Relaxed structures: Pd(001) on YF3(010) (β-YF3 structure)

The metal film is strained to fit the substrate, and the learned potential PET-MAD placed it. DFT then relaxed the substrate's upper half and the film's two nearest planes, with the rest of the film rigid.

The substrate's slab alone (72 F and 24 Y atoms), relaxed in r2SCAN+rVV10:
96
Lattice="0 6.3644 0 -13.0405 0 0 0 0 31.6238" pbc="T T F"
F -9.301 1.011 5.5
F -4.954 1.011 5.5
F -0.607 1.011 5.5
F -10.264 4.194 5.5
F -5.917 4.194 5.5
F -1.57 4.194 5.5
F -11.323 0.136 6.714
F -6.976 0.136 6.714
F -2.629 0.136 6.714
F -12.589 3.318 6.714
F -8.242 3.318 6.714
F -3.895 3.318 6.714
Y -10.521 2.38 6.757
Y -6.174 2.38 6.757
Y -1.827 2.38 6.757
Y -9.043 5.563 6.757
Y -4.697 5.563 6.757
Y -0.35 5.563 6.757
F -9.253 1.054 8.074
F -4.906 1.054 8.074
F -0.559 1.054 8.074
F -10.311 4.236 8.074
F -5.964 4.236 8.074
F -1.617 4.236 8.074
F -11.397 2.139 8.891
F -7.05 2.139 8.891
F -2.703 2.139 8.891
F -12.514 5.321 8.892
F -8.167 5.321 8.892
F -3.82 5.321 8.892
Y -12.759 0.831 10.19
Y -8.412 0.831 10.19
Y -4.065 0.831 10.19
F -9.072 3.042 10.198
F -4.725 3.042 10.198
F -0.378 3.042 10.198
Y -11.15 4.013 10.19
Y -6.803 4.013 10.19
Y -2.457 4.013 10.19
F -10.491 6.225 10.197
F -6.144 6.225 10.197
F -1.797 6.225 10.197
F -11.381 2.126 11.468
F -7.034 2.126 11.468
F -2.687 2.126 11.468
F -12.527 5.308 11.468
F -8.18 5.308 11.468
F -3.833 5.308 11.468
F -9.207 1.056 12.332
F -4.861 1.056 12.332
F -0.514 1.056 12.332
F -10.353 4.239 12.332
F -6.007 4.239 12.332
F -1.66 4.239 12.332
F -11.245 0.137 13.6
F -6.898 0.137 13.6
F -2.551 0.137 13.6
Y -10.586 2.349 13.607
Y -6.239 2.349 13.607
Y -1.892 2.349 13.607
F -12.664 3.32 13.6
F -8.317 3.32 13.6
F -3.971 3.32 13.6
Y -8.977 5.531 13.607
Y -4.63 5.531 13.607
Y -0.283 5.531 13.607
F -9.223 1.04 14.906
F -4.876 1.04 14.906
F -0.53 1.04 14.906
F -10.34 4.222 14.906
F -5.994 4.222 14.906
F -1.647 4.222 14.906
F -11.426 2.123 15.72
F -7.08 2.123 15.72
F -2.733 2.123 15.72
F -12.485 5.306 15.72
F -8.138 5.306 15.72
F -3.791 5.306 15.72
Y -12.694 0.795 17.037
Y -8.347 0.795 17.037
Y -4 0.795 17.037
Y -11.218 3.978 17.036
Y -6.871 3.978 17.036
Y -2.524 3.978 17.036
F -9.149 3.04 17.08
F -4.803 3.04 17.08
F -0.456 3.04 17.08
F -10.415 6.222 17.08
F -6.068 6.222 17.08
F -1.721 6.222 17.08
F -11.474 2.165 18.293
F -7.128 2.165 18.293
F -2.781 2.165 18.293
F -12.437 5.347 18.293
F -8.09 5.347 18.293
F -3.743 5.347 18.293

The strained film alone (40 Pd atoms), relaxed in r2SCAN+rVV10:
40
Lattice="0 6.3644 0 -13.0405 0 0 0 0 31.6238" pbc="T T F"
Pd -8.932 0.279 20.729
Pd -2.412 0.279 20.729
Pd -12.844 1.552 20.729
Pd -6.324 1.552 20.729
Pd -10.236 2.825 20.729
Pd -3.716 2.825 20.729
Pd -7.628 4.098 20.729
Pd -1.108 4.098 20.729
Pd -11.54 5.37 20.729
Pd -5.02 5.37 20.729
Pd -10.889 0.914 22.509
Pd -4.369 0.914 22.509
Pd -8.281 2.187 22.509
Pd -1.76 2.187 22.509
Pd -12.193 3.46 22.509
Pd -5.673 3.46 22.509
Pd -9.585 4.733 22.509
Pd -3.065 4.733 22.509
Pd -6.977 6.006 22.509
Pd -0.456 6.006 22.509
Pd -8.934 0.278 24.303
Pd -2.413 0.278 24.303
Pd -12.846 1.551 24.303
Pd -6.326 1.551 24.303
Pd -10.238 2.823 24.303
Pd -3.717 2.823 24.303
Pd -7.63 4.096 24.303
Pd -1.109 4.096 24.303
Pd -11.542 5.369 24.303
Pd -5.022 5.369 24.303
Pd -10.89 0.914 26.249
Pd -4.37 0.914 26.249
Pd -8.282 2.187 26.249
Pd -1.761 2.187 26.249
Pd -12.194 3.46 26.249
Pd -5.674 3.46 26.249
Pd -9.586 4.733 26.249
Pd -3.065 4.733 26.249
Pd -6.978 6.006 26.249
Pd -0.457 6.006 26.249
